Relaxed surfaces of Al10Ge2O19 (Cmc21)

Miller indices refer to the conventional cell with roughly a = 5.9 Å, b = 30.9 Å, c = 7.8 Å. A slab's termination, or an adsorbate's site, needn't be the most stable one. Unless it was free, the lattice is the bulk crystal's, which may come from another functional.

A (021) slab with H2O added as an adsorbate (Al40Ge8H2O77), relaxed in r2SCAN with the first 37 atoms held:
127
Lattice="5.866 0 0 -2.933 17.1101 0 0 0 27.7446" pbc="T T F"
O 1.466 7.766 5.959
O 4.401 7.778 5.961
Al -1.319 12.687 6.567
O 0.027 11.74 6.735
O 3.028 12.011 6.696
Al 0.002 7.918 6.79
Al 2.932 7.891 6.765
O 1.487 14.631 6.841
O -1.408 14.436 6.911
O 0.002 2.252 7.142
O -0.009 16.984 7.056
O -2.888 16.927 7.258
Al 4.416 0.915 7.446
Al 1.475 0.944 7.456
Al 0.001 4.012 7.492
Al 2.934 15.113 7.502
Al 0.08 15.2 7.574
O 2.943 2.154 7.653
O 0.001 6.225 7.875
O 2.934 6.659 8.118
O 0.007 9.083 8.088
O 2.928 9.298 8.053
Al 2.905 11.126 8.143
Al 0.017 10.8 8.202
O 1.472 4.304 8.281
O 4.396 4.309 8.281
Ge 2.936 3.548 8.77
Al 1.45 6.102 9.051
Al 4.416 6.102 9.051
O -1.461 11.365 9.087
O 1.461 11.365 9.087
O 1.435 0.671 9.296
O 4.431 0.671 9.296
O 0 15.041 9.279
O 2.933 15.212 9.4
Ge 2.933 8.752 9.735
Ge 2.933 16.927 9.928
O 2.934 5.195 10.068
O 1.517 7.695 10.08
O 4.351 7.697 10.076
Al 2.932 0.895 10.289
O 0.001 5.552 10.269
O 2.936 2.718 10.418
Al 0 8.391 10.734
Al 0.002 14.318 10.83
O 2.935 10.016 10.91
Al -1.429 11.39 10.934
Al 1.43 11.39 10.931
O 2.934 12.543 10.947
O 0 10.073 10.992
O 0 12.587 10.987
Al 2.934 14.242 10.991
Al 2.934 4.202 11.516
O 0.001 0.057 11.64
O -1.461 14.9 11.646
O 1.464 14.901 11.645
O 2.935 0.085 11.765
Ge 0.002 5.533 12.041
O 1.474 4.582 12.431
O 4.394 4.584 12.432
O -0.001 7.344 12.352
O -1.491 11.345 12.823
O 1.491 11.344 12.821
Al -1.428 16.383 12.773
Al 1.431 16.385 12.773
Al 0 11.488 13.722
Al 2.932 11.483 13.728
O 0.002 15.713 13.735
O 2.934 15.686 13.687
O 1.449 0.794 13.914
O 4.422 0.795 13.917
O 2.934 3.16 14.147
O 0.002 5.603 14.198
Al -0.002 7.39 14.17
O 0.005 3.175 14.417
Al 1.496 4.327 14.374
Al 4.373 4.329 14.369
Al 0.004 1.419 14.601
Al 2.934 1.411 14.627
O 2.928 5.592 14.625
O 0.002 12.907 14.662
O -0.002 10.068 14.818
O 1.468 7.89 14.996
O 4.394 7.887 14.996
O 2.931 10.318 15.048
O 2.932 12.877 14.952
Al 0.001 14.556 15.003
Al 2.933 14.685 15.064
Ge 2.93 7.087 15.622
Al -1.423 9.6 15.925
Al 1.419 9.601 15.925
O -1.45 14.93 15.973
O 1.451 14.933 15.976
O 2.93 1.18 16.33
O 1.458 4.156 16.297
O 4.415 4.178 16.268
O 0.006 1.516 16.46
Ge 2.931 12.151 16.608
Ge -0.004 3.318 16.847
O 2.931 8.746 16.852
O -0.002 9.019 17.016
O -1.464 11.26 16.957
O 1.461 11.259 16.959
Al 2.937 4.499 17.281
O 2.925 6.31 17.286
O 2.932 13.522 17.76
Al -1.426 14.781 17.75
Al 1.425 14.781 17.753
Al 2.961 0.576 17.917
Al -0.002 11.741 17.926
O 0 13.517 18.041
Al -0.025 0.568 18.064
O -0.003 15.927 18.113
O 2.938 15.917 18.102
Al 2.929 7.83 18.405
O -0.011 3.358 18.562
O 3.04 3.613 18.712
O 1.493 1.098 18.826
O 4.373 1.134 18.813
Ge -0.004 8.923 18.824
H 1.489 2.062 19.021
O 1.445 8.068 19.232
O 4.416 8.06 19.229
O -0.006 10.622 19.251
Al 4.398 2.856 19.466
O 4.602 2.739 21.14
H 4.562 3.448 21.776

A (021) slab with H2O added as an adsorbate (Al40Ge8H2O77), relaxed in r2SCAN with the first 36 atoms held:
127
Lattice="5.866 0 0 -2.933 17.1101 0 0 0 27.7446" pbc="T T F"
O 1.442 8.101 5.959
O 4.42 8.091 5.964
O -0.007 10.678 5.964
Al 4.276 2.901 6.227
Ge -0.004 8.97 6.378
O 2.958 3.863 6.517
O 1.466 1.133 6.604
O 4.327 1.209 6.573
O -0.091 3.533 6.736
Al 2.928 7.892 6.799
O -0.009 13.57 7.146
O 0.002 15.998 7.249
O 2.888 15.954 7.168
Al 0.012 0.606 7.25
Al -0.003 11.776 7.317
O 2.931 13.58 7.408
Al 2.836 0.66 7.499
Al -1.434 14.835 7.459
Al 1.41 14.823 7.464
O 2.918 6.346 7.953
Al 2.917 4.572 8.067
O -0.001 9.089 8.167
O 2.933 8.814 8.316
O -1.48 11.328 8.282
O 1.478 11.33 8.279
Ge 0.024 3.348 8.453
Ge 2.933 12.266 8.597
O 0 1.617 8.933
O 1.435 4.185 9.036
O 4.431 4.185 9.036
O 2.933 1.445 9.053
O -1.461 14.879 9.246
O 1.461 14.879 9.246
Al -1.45 9.616 9.281
Al 1.45 9.616 9.281
Ge 2.933 7.055 9.613
O 1.473 7.895 10.155
O 4.395 7.891 10.152
O 2.932 10.288 10.244
Al 0.001 14.538 10.232
Al 2.932 14.679 10.189
O 2.932 12.872 10.305
O -0.001 10.078 10.41
O 2.931 5.592 10.609
O 0 12.904 10.63
Al -0.002 1.485 10.754
Al 2.933 1.52 10.758
Al 1.455 4.401 10.941
Al 4.414 4.4 10.928
O 0.004 5.624 10.878
O 0.005 3.214 10.99
Al 0.001 7.395 10.992
O 2.933 3.244 11.329
O 1.45 0.811 11.382
O 4.414 0.814 11.388
Al -0.003 11.469 11.548
Al 2.93 11.466 11.549
O -0.001 15.694 11.524
O 2.928 15.671 11.579
O -1.49 11.403 12.509
O 1.484 11.397 12.51
Al -1.427 16.398 12.475
Al 1.422 16.399 12.48
O 1.452 4.74 12.815
O 4.421 4.741 12.808
O 0.001 7.39 12.752
Ge 0.002 5.718 13.211
O 2.932 0.112 13.493
O 0.002 0.102 13.577
Al 2.939 4.24 13.604
O -1.472 14.978 13.681
O 1.456 14.988 13.703
Al 2.928 14.338 14.348
Al -1.434 11.519 14.422
Al 1.424 11.513 14.42
O 2.928 12.644 14.427
O -0.004 12.724 14.437
O 2.941 10.177 14.516
O -0.011 10.25 14.508
Al -0.013 14.466 14.54
O 2.955 2.806 14.773
Al 2.948 0.988 14.934
O 0.002 5.601 14.96
O 2.938 5.245 15.124
O 1.5 7.834 15.201
O 4.367 7.831 15.205
Ge -2.914 17.015 15.281
Al 0 8.785 15.382
Ge 2.934 8.805 15.549
O 1.427 0.82 15.903
O 4.459 0.786 15.919
O 2.94 15.355 15.936
Al 1.449 6.148 16.096
Al 4.424 6.15 16.099
O -0.068 15.272 16.064
O 1.479 11.483 16.339
Ge 2.944 3.683 16.401
O -1.49 11.531 16.377
O 1.441 4.424 16.975
O 4.437 4.433 16.981
O 0.004 6.645 17.108
O 2.935 6.691 17.063
O -0.002 9.288 17.14
Al 0.015 11.093 17.196
O 2.926 9.316 17.285
Al 2.901 11.174 17.281
O 2.95 2.275 17.529
Al 1.477 1.052 17.747
Al 4.428 1.024 17.761
Al 2.916 15.249 17.791
Al 0.055 15.332 17.767
Al 0.007 4.022 17.892
O -2.878 17.02 18.017
O 0.006 2.28 18.099
O 2.929 0.007 18.23
Al 0 7.955 18.34
Al 2.933 7.824 18.439
O -1.445 14.514 18.415
O 1.475 14.693 18.434
O -0.02 11.851 18.735
O 3.016 11.961 18.789
Al -1.397 12.793 18.841
O 1.432 7.615 19.232
O 4.434 7.625 19.23
O 0.007 5.152 19.392
H -0.756 5.803 19.444
H 0.761 5.815 19.439

A (021) slab with H2O added as an adsorbate (Al40Ge8H2O77), relaxed in r2SCAN with the first 37 atoms held:
127
Lattice="5.866 0 0 -2.933 17.1101 0 0 0 27.7446" pbc="T T F"
O 1.466 7.766 5.959
O 4.401 7.778 5.961
Al -1.319 12.687 6.567
O 0.027 11.74 6.735
O 3.028 12.011 6.696
Al 0.002 7.918 6.79
Al 2.932 7.891 6.765
O 1.487 14.631 6.841
O -1.408 14.436 6.911
O 0.002 2.252 7.142
O -0.009 16.984 7.056
O -2.888 16.927 7.258
Al 4.416 0.915 7.446
Al 1.475 0.944 7.456
Al 0.001 4.012 7.492
Al 2.934 15.113 7.502
Al 0.08 15.2 7.574
O 2.943 2.154 7.653
O 0.001 6.225 7.875
O 2.934 6.659 8.118
O 0.007 9.083 8.088
O 2.928 9.298 8.053
Al 2.905 11.126 8.143
Al 0.017 10.8 8.202
O 1.472 4.304 8.281
O 4.396 4.309 8.281
Ge 2.936 3.548 8.77
Al 1.45 6.102 9.051
Al 4.416 6.102 9.051
O -1.461 11.365 9.087
O 1.461 11.365 9.087
O 1.435 0.671 9.296
O 4.431 0.671 9.296
O 0 15.041 9.279
O 2.933 15.212 9.4
Ge 2.933 8.752 9.735
Ge 2.933 16.927 9.928
O 2.94 5.191 10.073
O 1.517 7.695 10.079
O 4.352 7.696 10.076
Al 2.932 0.892 10.286
O 0.007 5.553 10.266
O 2.94 2.714 10.415
Al 0.001 8.393 10.733
Al -0.005 14.322 10.833
O 2.934 10.016 10.909
Al -1.432 11.391 10.934
Al 1.427 11.393 10.931
O 2.931 12.544 10.943
O -0.001 10.074 10.99
O -0.004 12.59 10.984
Al 2.927 14.243 10.991
Al 2.95 4.188 11.52
O -0.005 0.065 11.64
O -1.47 14.904 11.646
O 1.459 14.904 11.648
O 2.931 0.083 11.761
Ge 0.017 5.534 12.036
O 1.48 4.568 12.425
O 4.424 4.561 12.426
O 0.005 7.344 12.35
O -1.496 11.345 12.817
O 1.486 11.352 12.818
Al -1.434 16.391 12.772
Al 1.414 16.389 12.777
Al -0.006 11.489 13.719
Al 2.928 11.488 13.725
O -0.013 15.711 13.73
O 2.921 15.708 13.694
O 1.456 0.808 13.907
O 4.393 0.802 13.935
O 2.957 3.168 14.11
O 0.022 5.599 14.189
Al 0.006 7.392 14.171
Al 1.554 4.36 14.362
Al 4.369 4.356 14.363
O 0.038 3.174 14.515
Al -0.002 1.377 14.602
O 2.954 5.639 14.553
Al 2.919 1.435 14.674
O -0.026 12.907 14.658
O 0 10.068 14.811
O 2.914 12.883 14.943
O 1.472 7.89 15.001
O 4.405 7.892 15
O 2.931 10.318 15.038
Al -0.031 14.555 15
Al 2.903 14.69 15.063
Ge 2.94 7.09 15.616
Al -1.423 9.608 15.921
Al 1.421 9.606 15.922
O -1.479 14.94 15.969
O 1.416 14.935 15.964
O 4.397 4.192 16.23
O 1.574 4.176 16.252
O 2.838 1.248 16.389
O -0.029 1.482 16.43
Ge 0.056 3.329 16.648
Ge 2.924 12.162 16.605
O 2.935 8.761 16.85
O -1.469 11.268 16.947
O 1.451 11.268 16.946
O -0.001 9.026 17.014
Al 2.992 4.509 17.349
O 2.942 6.325 17.28
Al -1.468 14.804 17.749
Al 1.369 14.806 17.743
O 2.911 13.521 17.755
Al -0.01 11.759 17.914
Al -0.064 0.54 18.021
Al 2.81 0.656 18.012
O -0.028 13.537 18.035
O 2.862 15.894 18.086
O -0.053 15.966 18.112
O 0.092 3.544 18.34
Al 2.937 7.845 18.399
O 4.339 1.196 18.769
Ge 0.001 8.939 18.818
O 1.336 1.063 18.922
O 3.26 3.805 18.889
O 1.452 8.083 19.231
O 4.42 8.079 19.234
O -0.004 10.639 19.244
Al 4.66 2.888 19.277
H 0.769 1.765 19.854
O 0.007 2.351 20.581
H 0.538 3.064 20.952

A (021) slab with H2O added as an adsorbate (Al40Ge8H2O77), relaxed in r2SCAN with the first 36 atoms held:
127
Lattice="5.866 0 0 -2.933 17.1101 0 0 0 27.7446" pbc="T T F"
O 1.442 8.101 5.959
O 4.42 8.091 5.964
O -0.007 10.678 5.964
Al 4.276 2.901 6.227
Ge -0.004 8.97 6.378
O 2.958 3.863 6.517
O 1.466 1.133 6.604
O 4.327 1.209 6.573
O -0.091 3.533 6.736
Al 2.928 7.892 6.799
O -0.009 13.57 7.146
O 0.002 15.998 7.249
O 2.888 15.954 7.168
Al 0.012 0.606 7.25
Al -0.003 11.776 7.317
O 2.931 13.58 7.408
Al 2.836 0.66 7.499
Al -1.434 14.835 7.459
Al 1.41 14.823 7.464
O 2.918 6.346 7.953
Al 2.917 4.572 8.067
O -0.001 9.089 8.167
O 2.933 8.814 8.316
O -1.48 11.328 8.282
O 1.478 11.33 8.279
Ge 0.024 3.348 8.453
Ge 2.933 12.266 8.597
O 0 1.617 8.933
O 1.435 4.185 9.036
O 4.431 4.185 9.036
O 2.933 1.445 9.053
O -1.461 14.879 9.246
O 1.461 14.879 9.246
Al -1.45 9.616 9.281
Al 1.45 9.616 9.281
Ge 2.933 7.055 9.613
O 1.469 7.893 10.169
O 4.399 7.89 10.165
O 2.932 10.287 10.232
Al 0.001 14.552 10.228
Al 2.932 14.687 10.184
O 2.933 12.878 10.301
O -0.001 10.081 10.399
O 2.931 5.602 10.629
O 0 12.916 10.617
Al 0 1.494 10.755
Al 2.934 1.53 10.754
O 0.004 5.62 10.93
O 0.005 3.22 11.012
Al 1.462 4.398 10.967
Al 4.407 4.397 10.951
Al 0.001 7.388 11.027
O 2.933 3.251 11.299
O 1.452 0.822 11.382
O 4.415 0.826 11.389
Al -0.003 11.475 11.514
Al 2.931 11.471 11.52
O 0.001 15.711 11.512
O 2.929 15.685 11.565
O -1.488 11.389 12.467
O 1.482 11.384 12.467
Al -1.426 16.411 12.466
Al 1.424 16.411 12.47
O -0.004 7.385 12.807
O 1.462 4.744 12.88
O 4.408 4.744 12.872
Ge 0 5.706 13.287
O 2.936 0.119 13.49
O 0.007 0.086 13.572
O -1.468 14.965 13.643
Al 2.939 4.302 13.737
O 1.455 14.975 13.668
Al -1.43 11.513 14.348
Al 1.421 11.511 14.345
Al 2.929 14.323 14.299
O 2.94 10.148 14.428
O -0.012 10.224 14.442
O 2.929 12.624 14.355
O -0.005 12.701 14.354
Al -0.012 14.442 14.493
O 2.955 2.828 14.848
Al 2.957 0.998 14.932
O -0.001 5.623 15.051
O 2.936 5.3 15.234
O 1.509 7.773 15.235
O 4.358 7.777 15.262
Al 0.002 8.731 15.262
Ge -2.904 16.97 15.274
Ge 2.928 8.788 15.46
O 1.449 0.745 15.895
O 4.457 0.716 15.909
O 2.943 15.293 15.898
O -0.076 15.167 16.046
Al 1.451 6.095 16.218
Al 4.42 6.098 16.223
O -1.488 11.548 16.301
O 1.477 11.512 16.257
Ge 2.941 3.623 16.529
O 1.419 4.368 17.028
O 4.455 4.381 17.027
O 0.019 9.279 17.016
Al 0.016 11.075 17.091
O 2.918 6.7 17.241
O 2.913 9.364 17.169
Al 2.897 11.209 17.19
O 0.017 6.628 17.278
O 2.959 2.175 17.571
Al 1.483 0.945 17.744
Al 0.075 15.237 17.74
Al 4.451 0.924 17.756
Al 2.931 15.139 17.752
O 0.021 2.121 18.001
Al 0 3.881 18.038
O -2.863 16.887 18.003
O 0.017 17.006 18.211
Al -0.063 8.063 18.294
Al 3.013 8.026 18.381
O -1.425 14.411 18.393
O 1.491 14.55 18.376
O -0.011 11.726 18.683
O 3.037 11.878 18.752
Al -1.367 12.702 18.816
O 1.459 8.135 19.266
O 4.431 8.098 19.29
O -0.024 4.45 19.638
H -0.395 5.291 19.896
H 1.421 8.528 20.142

A (021) slab with NH3 added as an adsorbate (Al40Ge8H3NO76), relaxed in r2SCAN with the first 36 atoms held:
128
Lattice="5.866 0 0 -2.933 17.1101 0 0 0 27.7446" pbc="T T F"
O 1.442 8.101 5.959
O 4.42 8.091 5.964
O -0.007 10.678 5.964
Al 4.276 2.901 6.227
Ge -0.004 8.97 6.378
O 2.958 3.863 6.517
O 1.466 1.133 6.604
O 4.327 1.209 6.573
O -0.091 3.533 6.736
Al 2.928 7.892 6.799
O -0.009 13.57 7.146
O 0.002 15.998 7.249
O 2.888 15.954 7.168
Al 0.012 0.606 7.25
Al -0.003 11.776 7.317
O 2.931 13.58 7.408
Al 2.836 0.66 7.499
Al -1.434 14.835 7.459
Al 1.41 14.823 7.464
O 2.918 6.346 7.953
Al 2.917 4.572 8.067
O -0.001 9.089 8.167
O 2.933 8.814 8.316
O -1.48 11.328 8.282
O 1.478 11.33 8.279
Ge 0.024 3.348 8.453
Ge 2.933 12.266 8.597
O 0 1.617 8.933
O 1.435 4.185 9.036
O 4.431 4.185 9.036
O 2.933 1.445 9.053
O -1.461 14.879 9.246
O 1.461 14.879 9.246
Al -1.45 9.616 9.281
Al 1.45 9.616 9.281
Ge 2.933 7.055 9.613
O 1.469 7.893 10.168
O 4.399 7.89 10.165
O 2.932 10.287 10.233
Al 0.001 14.553 10.228
Al 2.932 14.686 10.185
O 2.932 12.877 10.301
O -0.001 10.082 10.398
O 2.931 5.602 10.629
O 0 12.917 10.619
Al 0 1.494 10.755
Al 2.935 1.53 10.754
O 0.003 5.619 10.926
O 0.005 3.22 11.012
Al 1.462 4.398 10.966
Al 4.407 4.396 10.951
Al 0.001 7.386 11.024
O 2.933 3.25 11.298
O 1.453 0.822 11.382
O 4.416 0.825 11.388
Al -0.003 11.476 11.515
Al 2.93 11.471 11.522
O 0.001 15.71 11.513
O 2.929 15.683 11.567
O -1.488 11.389 12.469
O 1.482 11.384 12.47
Al -1.425 16.411 12.466
Al 1.425 16.411 12.471
O -0.004 7.385 12.803
O 1.461 4.744 12.878
O 4.408 4.744 12.872
Ge 0 5.707 13.285
O 2.938 0.121 13.491
O 0.008 0.088 13.572
O -1.466 14.968 13.647
Al 2.938 4.306 13.738
O 1.456 14.977 13.671
Al 1.42 11.512 14.348
Al 2.93 14.324 14.3
O -0.013 10.226 14.448
O 2.939 10.152 14.433
Al -1.43 11.514 14.351
O 2.929 12.626 14.358
O -0.005 12.703 14.356
Al -0.011 14.443 14.496
O 2.955 2.832 14.85
Al 2.96 1.004 14.93
O -0.002 5.628 15.049
O 2.931 5.307 15.231
O 1.506 7.776 15.237
O 4.356 7.78 15.263
Al 0 8.734 15.271
Ge -2.902 16.973 15.274
Ge 2.926 8.788 15.461
O 1.453 0.748 15.896
O 4.461 0.721 15.911
O 2.945 15.296 15.9
O -0.073 15.167 16.05
Al 1.447 6.093 16.219
Al 4.417 6.098 16.22
O 1.475 11.515 16.261
O -1.487 11.553 16.308
Ge 2.939 3.627 16.532
O 1.412 4.364 17.024
O 4.46 4.381 17.013
O 0.016 9.278 17.022
Al 0.017 11.074 17.096
O 2.916 6.7 17.242
O 2.912 9.365 17.17
Al 2.896 11.208 17.193
O 0.012 6.626 17.279
O 2.963 2.178 17.575
Al 1.488 0.948 17.742
Al 0.077 15.24 17.743
Al 4.456 0.929 17.757
Al 2.934 15.142 17.752
O 0.03 2.124 18.02
O -2.859 16.89 18.004
Al -0.01 3.891 18.056
O 0.021 17.009 18.216
Al -0.065 8.057 18.299
Al 3.009 8.024 18.381
O -1.424 14.413 18.396
O 1.495 14.557 18.383
O -0.01 11.727 18.687
O 3.035 11.879 18.755
Al -1.368 12.702 18.811
O 1.459 8.148 19.269
O 4.427 8.101 19.292
N -0.129 4.549 19.701
H -0.537 5.442 19.929
H 1.422 8.585 20.125
H 0.123 4.068 20.548

A (021) slab with NH3 added as an adsorbate (Al40Ge8H3NO76), relaxed in r2SCAN with the first 37 atoms held:
128
Lattice="5.866 0 0 -2.933 17.1101 0 0 0 27.7446" pbc="T T F"
O 1.466 7.766 5.959
O 4.401 7.778 5.961
Al -1.319 12.687 6.567
O 0.027 11.74 6.735
O 3.028 12.011 6.696
Al 0.002 7.918 6.79
Al 2.932 7.891 6.765
O 1.487 14.631 6.841
O -1.408 14.436 6.911
O 0.002 2.252 7.142
O -0.009 16.984 7.056
O -2.888 16.927 7.258
Al 4.416 0.915 7.446
Al 1.475 0.944 7.456
Al 0.001 4.012 7.492
Al 2.934 15.113 7.502
Al 0.08 15.2 7.574
O 2.943 2.154 7.653
O 0.001 6.225 7.875
O 2.934 6.659 8.118
O 0.007 9.083 8.088
O 2.928 9.298 8.053
Al 2.905 11.126 8.143
Al 0.017 10.8 8.202
O 1.472 4.304 8.281
O 4.396 4.309 8.281
Ge 2.936 3.548 8.77
Al 1.45 6.102 9.051
Al 4.416 6.102 9.051
O -1.461 11.365 9.087
O 1.461 11.365 9.087
O 1.435 0.671 9.296
O 4.431 0.671 9.296
O 0 15.041 9.279
O 2.933 15.212 9.4
Ge 2.933 8.752 9.735
Ge 2.933 16.927 9.928
O 2.936 5.193 10.073
O 1.517 7.694 10.079
O 4.351 7.696 10.075
Al 2.932 0.892 10.289
O 0.003 5.548 10.266
O 2.937 2.716 10.415
Al 0.001 8.393 10.73
Al -0.001 14.324 10.833
O 2.934 10.017 10.909
Al -1.431 11.393 10.931
Al 1.429 11.395 10.929
O 2.932 12.547 10.943
O 0 10.074 10.99
O -0.002 12.591 10.983
Al 2.932 14.246 10.993
Al 2.941 4.191 11.518
O -0.001 0.065 11.641
O -1.465 14.906 11.647
O 1.462 14.907 11.646
O 2.933 0.09 11.769
Ge 0.007 5.526 12.035
O 0 7.337 12.346
O 1.473 4.567 12.429
O 4.408 4.564 12.432
O -1.493 11.349 12.814
O 1.487 11.355 12.815
Al -1.429 16.391 12.779
Al 1.424 16.391 12.78
Al -0.004 11.497 13.715
Al 2.931 11.494 13.718
O -0.004 15.711 13.734
O 2.93 15.697 13.69
O 1.456 0.796 13.935
O 4.412 0.798 13.936
O 2.942 3.161 14.141
O 0.009 5.598 14.197
Al 0.001 7.385 14.161
Al 1.52 4.335 14.369
Al 4.371 4.333 14.373
O 0.02 3.171 14.485
Al 0.001 1.39 14.629
O 2.938 5.613 14.586
Al 2.933 1.417 14.675
O -0.019 12.909 14.661
O -0.002 10.076 14.809
O 2.926 12.88 14.944
O 1.468 7.899 14.982
O 4.399 7.897 14.983
O 2.93 10.319 15.026
Al -0.015 14.558 15.006
Al 2.921 14.69 15.064
Ge 2.932 7.098 15.592
Al -1.425 9.613 15.908
Al 1.421 9.613 15.908
O -1.465 14.937 15.976
O 1.437 14.921 15.968
O 1.508 4.179 16.281
O 4.401 4.185 16.26
O 2.928 1.226 16.383
O -0.01 1.504 16.469
Ge 2.929 12.159 16.602
Ge 0.033 3.314 16.751
O 2.932 8.773 16.841
O -1.468 11.256 16.945
O 1.457 11.259 16.944
O -0.002 9.016 17.003
Al 2.951 4.545 17.298
O 2.928 6.347 17.259
Al 1.403 14.788 17.747
O 2.924 13.509 17.761
Al -1.446 14.802 17.757
Al -0.007 11.747 17.906
Al 2.84 0.598 17.99
O -0.016 13.513 18.041
Al 0.002 0.556 18.112
O -0.006 15.92 18.114
O 2.88 15.887 18.115
Al 2.931 7.853 18.38
O -0.006 3.497 18.458
O 4.347 1.179 18.827
Ge -0.002 8.929 18.802
O 1.435 1.021 18.891
O 3.097 3.863 18.85
Al 4.436 2.904 19.233
O 1.449 8.074 19.229
O 4.415 8.069 19.228
O -0.005 10.625 19.24
H 0.308 2.354 20.725
N 5.306 2.831 20.997
H -0.297 3.753 21.333
H 4.878 2.314 21.757

A (021) slab with NH3 added as an adsorbate (Al40Ge8H3NO76), relaxed in r2SCAN with the first 36 atoms held:
128
Lattice="5.866 0 0 -2.933 17.1101 0 0 0 27.7446" pbc="T T F"
O 1.442 8.101 5.959
O 4.42 8.091 5.964
O -0.007 10.678 5.964
Al 4.276 2.901 6.227
Ge -0.004 8.97 6.378
O 2.958 3.863 6.517
O 1.466 1.133 6.604
O 4.327 1.209 6.573
O -0.091 3.533 6.736
Al 2.928 7.892 6.799
O -0.009 13.57 7.146
O 0.002 15.998 7.249
O 2.888 15.954 7.168
Al 0.012 0.606 7.25
Al -0.003 11.776 7.317
O 2.931 13.58 7.408
Al 2.836 0.66 7.499
Al -1.434 14.835 7.459
Al 1.41 14.823 7.464
O 2.918 6.346 7.953
Al 2.917 4.572 8.067
O -0.001 9.089 8.167
O 2.933 8.814 8.316
O -1.48 11.328 8.282
O 1.478 11.33 8.279
Ge 0.024 3.348 8.453
Ge 2.933 12.266 8.597
O 0 1.617 8.933
O 1.435 4.185 9.036
O 4.431 4.185 9.036
O 2.933 1.445 9.053
O -1.461 14.879 9.246
O 1.461 14.879 9.246
Al -1.45 9.616 9.281
Al 1.45 9.616 9.281
Ge 2.933 7.055 9.613
O 1.472 7.892 10.166
O 4.396 7.889 10.163
O 2.932 10.287 10.231
Al 0.001 14.536 10.223
Al 2.932 14.677 10.185
O 2.932 12.875 10.3
O -0.001 10.074 10.399
O 2.931 5.595 10.624
O -0.003 12.9 10.599
Al 0 1.49 10.751
Al 2.935 1.534 10.757
Al 4.421 4.413 10.94
O 0.004 5.621 10.872
O 0.005 3.216 11.012
Al 1.448 4.414 10.954
Al 0.001 7.381 11.009
O 1.453 0.809 11.371
O 4.415 0.811 11.376
O 2.934 3.257 11.35
Al -0.004 11.469 11.518
Al 2.929 11.465 11.527
O 0 15.678 11.527
O 2.931 15.66 11.582
O -1.488 11.396 12.467
O 1.48 11.395 12.467
Al -1.424 16.399 12.462
Al 1.424 16.398 12.465
O 0.001 7.376 12.782
O 1.441 4.76 12.864
O 4.431 4.762 12.857
Ge 0.001 5.731 13.316
O 2.936 0.119 13.47
O 0.004 0.116 13.56
Al 2.939 4.277 13.633
O -1.472 15.01 13.709
O 1.464 15.014 13.721
O 2.926 12.624 14.349
O -0.007 12.719 14.349
Al 2.93 14.311 14.326
O 2.928 10.143 14.416
O -0.007 10.228 14.42
Al -1.43 11.501 14.361
Al 1.416 11.501 14.359
Al -0.007 14.446 14.533
O 2.955 2.799 14.766
Al 2.953 0.978 14.912
O 0 5.607 15.078
O 2.936 5.23 15.204
O 1.495 7.805 15.241
O 4.367 7.808 15.244
Al -0.001 8.799 15.345
Ge 2.955 16.943 15.25
Ge 2.93 8.824 15.509
O 4.465 0.735 15.896
O 1.431 0.762 15.878
O 2.943 15.298 15.944
O -0.037 15.191 16.089
Al 1.452 6.207 16.238
Al 4.415 6.208 16.239
O -1.486 11.519 16.265
O 1.461 11.518 16.261
Ge 2.941 3.661 16.387
O 1.481 4.418 17.047
O 4.391 4.426 17.053
O 0.001 9.291 17.065
Al -0.001 11.099 17.137
O 2.933 6.732 17.185
O 2.92 9.394 17.188
Al 2.906 11.239 17.192
O 0.001 6.581 17.31
O 2.949 2.215 17.482
Al 0.002 3.839 17.617
Al 4.419 0.917 17.726
Al 1.498 0.951 17.708
Al 0.058 15.234 17.789
Al 2.932 15.167 17.803
O -2.871 16.957 18.006
O 0.005 2.193 18.05
O 0.003 17.055 18.226
Al -0.001 8.066 18.429
Al 2.93 8.037 18.476
O -1.435 14.489 18.462
O 1.49 14.692 18.517
O -0.042 11.828 18.677
O 2.998 12.004 18.701
Al -1.397 12.76 19.047
O 1.456 8.044 19.282
O 4.406 8.06 19.28
N -1.34 12.897 21.018
H -1.211 11.938 21.333
H -2.208 13.243 21.412
H -0.568 13.447 21.376
